Relaxed surfaces of PrLiSb (Pnma)

Miller indices refer to the conventional cell with roughly a = 7.6 Å, b = 4.6 Å, c = 8.3 Å. A slab's termination, or an adsorbate's site, needn't be the most stable one. Unless it was free, the lattice is the bulk crystal's, which may come from another functional.

A (101) slab (8 Li, 8 Pr and 8 Sb atoms, net moment 0.1 μB), relaxed in r2SCAN:
24
Lattice="4.6201 0 0 0 11.4258 0 0 0 25.8612" pbc="T T F"
Li 1.155 1.964 7.816
Sb 3.465 7.82 8.252
Li 1.155 6.54 8.43
Pr 1.155 9.937 8.893
Sb 3.465 0.945 8.99
Pr 3.465 4.275 8.996
Sb 1.155 5.015 11.127
Pr 1.155 1.776 11.248
Pr 3.465 7.33 11.382
Li 3.465 10.942 11.47
Sb 1.155 9.656 12.123
Li 3.465 4.099 12.251
Li 1.155 7.327 13.611
Sb 3.465 1.77 13.738
Li 1.155 0.484 14.391
Pr 1.155 4.096 14.48
Pr 3.465 9.65 14.614
Sb 3.465 6.411 14.734
Pr 1.155 7.151 16.865
Sb 1.155 10.481 16.871
Pr 3.465 1.489 16.968
Li 3.465 4.886 17.432
Sb 1.155 3.606 17.609
Li 3.465 9.461 18.045

A (210) slab (16 Li, 16 Pr and 16 Sb atoms), relaxed in r2SCAN:
48
Lattice="8.3989 0 0 0 12.0577 0 0 0 26.2805" pbc="T T F"
Sb 7.43 2.98 7.774
Sb 5.169 9.009 7.774
Pr 5.882 5.879 8.112
Pr 6.716 11.908 8.112
Li 4.752 2.486 8.42
Li 7.846 8.515 8.42
Li 0.689 4.98 8.782
Li 3.51 11.009 8.782
Pr 1.556 1.787 9.444
Pr 2.643 7.816 9.444
Sb 3.382 4.571 9.564
Sb 0.817 10.6 9.564
Sb 4.963 0.504 10.671
Sb 7.635 6.533 10.67
Pr 6.746 3.355 10.964
Pr 5.852 9.384 10.964
Li 4.822 5.986 11.432
Li 7.776 12.015 11.432
Li 3.588 2.549 11.908
Li 0.611 8.578 11.908
Pr 1.639 5.191 12.356
Pr 2.56 11.219 12.356
Sb 0.817 1.983 12.585
Sb 3.382 8.012 12.585
Sb 5.017 4.046 13.695
Sb 7.582 10.075 13.695
Pr 5.839 0.838 13.924
Pr 6.759 6.867 13.924
Li 7.787 3.48 14.372
Li 4.811 9.509 14.373
Li 0.623 0.042 14.848
Li 3.577 6.071 14.848
Pr 2.547 2.674 15.317
Pr 1.653 8.703 15.317
Sb 0.764 5.525 15.61
Sb 3.436 11.554 15.61
Sb 7.582 1.458 16.717
Sb 5.016 7.487 16.717
Pr 5.756 4.241 16.837
Pr 6.843 10.27 16.837
Li 4.888 1.048 17.499
Li 7.71 7.077 17.499
Li 0.553 3.543 17.861
Li 3.647 9.571 17.861
Pr 1.683 0.15 18.168
Pr 2.517 6.179 18.169
Sb 3.23 3.048 18.506
Sb 0.969 9.077 18.506

A (111) slab (12 Li, 12 Pr and 12 Sb atoms, net moment 1.9 μB), relaxed in r2SCAN:
36
Lattice="9.0196 0 0 2.3665 9.289 0 0 0 26.3674" pbc="T T F"
Li 5.522 3.41 8.032
Pr 7.524 0.644 8.377
Li 7.6 7.431 8.361
Sb 4.45 1.096 9.043
Sb 5.798 5.696 9.371
Pr 4.223 8.482 9.582
Sb 10.223 7.189 9.768
Pr 2.848 4.395 9.953
Sb 9.41 2.362 10.081
Li 8.5 5.063 10.449
Pr 6.281 2.791 11.209
Li 8.503 0.161 11.483
Li 3.066 1.582 11.474
Pr 7.53 8.185 11.493
Li 5.14 5.944 11.982
Sb 4.463 8.629 12.754
Sb 3.658 3.875 13.031
Pr 1.791 6.549 13.006
Sb 7.728 5.414 13.337
Pr 9.595 2.74 13.362
Sb 6.923 0.66 13.613
Li 6.246 3.345 14.386
Pr 3.856 1.104 14.875
Li 8.32 7.707 14.893
Li 2.883 9.128 14.885
Pr 5.105 6.498 15.158
Li 2.886 4.226 15.918
Sb 1.976 6.927 16.287
Pr 8.538 4.894 16.415
Sb 1.163 2.1 16.6
Pr 7.163 0.807 16.785
Sb 5.588 3.593 16.997
Sb 6.936 8.193 17.324
Li 3.786 1.858 18.006
Pr 3.862 8.645 17.99
Li 5.864 5.879 18.335
